Relaxed structures: GaN/In0.0625Al0.4375Ga0.5N on GaN(10−10)

Each layer is strained to the substrate's lattice, and an alloy is one quasirandom cell.

A superlattice of the two layers (Al14Ga48In2N64), relaxed in r2SCAN:
128
Lattice="10.362 0 0 0 6.364 0 0 0 21.9516" pbc="T T T"
N 0.66 1.572 0.893
Ga 3.88 1.585 0.897
N 5.84 1.591 0.864
Ga 9.06 1.584 0.914
N 0.671 4.79 0.895
Ga 3.869 4.778 0.897
N 5.822 4.771 0.912
Ga 9.072 4.777 0.924
Ga 1.292 0.002 1.841
N 3.246 0.002 1.833
Ga 6.467 0.004 1.82
Ga 1.286 3.179 1.812
N 3.242 3.179 1.817
Ga 6.469 3.176 1.816
N 8.428 3.181 1.829
N 8.422 6.363 1.839
N 0.651 0 3.67
Ga 3.884 0 3.668
N 5.835 0.002 3.662
Ga 9.06 0 3.672
N 0.655 3.181 3.656
Ga 3.881 3.181 3.659
N 5.834 3.179 3.658
Ga 9.063 3.181 3.667
Ga 1.292 1.591 4.581
N 3.245 1.592 4.589
Ga 6.471 1.592 4.586
N 8.423 1.592 4.587
Ga 1.292 4.773 4.579
N 3.245 4.772 4.585
Ga 6.47 4.772 4.58
N 8.423 4.771 4.585
N 0.654 1.587 6.416
Ga 3.883 1.59 6.431
N 5.834 1.59 6.426
Ga 9.063 1.591 6.422
N 0.653 4.778 6.413
Ga 3.884 4.774 6.425
N 5.835 4.774 6.422
Ga 9.062 4.773 6.42
Ga 6.472 0 7.348
N 8.427 0 7.342
Ga 1.295 3.183 7.316
N 3.247 3.185 7.348
Ga 6.471 3.182 7.346
N 8.421 3.182 7.335
Ga 1.292 6.363 7.344
N 3.245 6.361 7.357
N 0.654 3.186 9.134
N 5.831 0.001 9.186
Ga 3.882 3.188 9.189
N 5.833 3.182 9.188
Ga 9.064 3.184 9.168
N 0.663 6.362 9.192
Ga 3.879 6.359 9.202
Ga 9.066 6.362 9.179
Ga 1.289 1.62 10.079
N 3.247 1.597 10.114
Ga 6.476 1.59 10.107
N 8.425 1.594 10.084
Ga 1.299 4.746 10.084
Ga 6.466 4.774 10.11
N 8.415 4.771 10.086
N 3.266 4.768 10.163
Ga 3.926 1.617 11.942
Ga 9.035 1.609 11.926
N 0.621 1.738 11.891
N 0.613 4.63 11.888
Al 3.923 4.753 11.945
Ga 9.036 4.756 11.922
N 5.88 1.565 11.967
N 5.822 4.797 11.957
In 1.312 0 12.831
N 3.428 6.331 12.825
N 8.385 6.361 12.837
Al 1.302 3.188 12.852
N 3.232 3.223 12.871
Ga 6.457 3.192 12.877
N 8.402 3.185 12.863
Al 6.461 6.352 12.855
N 0.721 3.184 14.685
Al 3.843 3.187 14.682
N 5.758 3.222 14.707
Ga 9.093 3.187 14.675
N 5.887 6.325 14.672
Ga 3.921 6.361 14.696
Ga 9.039 6.359 14.686
N 0.635 0.002 14.819
Al 1.296 1.583 15.594
N 3.229 1.62 15.598
Ga 6.457 1.604 15.578
N 8.409 1.605 15.571
N 3.201 4.747 15.564
Al 1.286 4.785 15.594
Al 6.462 4.761 15.581
N 8.361 4.758 15.57
N 0.637 1.473 17.344
N 0.631 4.896 17.346
Al 3.907 1.575 17.387
N 5.809 1.613 17.418
Ga 9.049 1.578 17.4
N 5.887 4.744 17.384
Ga 3.922 4.789 17.389
Ga 9.035 4.784 17.396
Al 1.295 0.004 18.3
N 3.23 0.037 18.308
Ga 6.454 0.004 18.32
N 8.404 0.002 18.325
N 3.423 3.146 18.284
Al 6.456 3.173 18.306
N 8.387 3.178 18.317
In 1.307 3.185 18.351
N 0.711 0.002 20.131
Al 3.843 0.007 20.115
Ga 9.086 0.005 20.14
N 5.888 3.145 20.122
N 5.757 0.035 20.154
Ga 3.923 3.174 20.15
Ga 9.028 3.173 20.171
N 0.624 3.179 20.348
N 3.197 1.558 21.01
Al 6.453 1.577 21.029
N 8.354 1.569 21.047
N 3.205 4.804 20.998
Ga 6.459 4.785 21.029
N 8.413 4.79 21.048
Al 1.288 1.573 21.072
Al 1.287 4.79 21.069
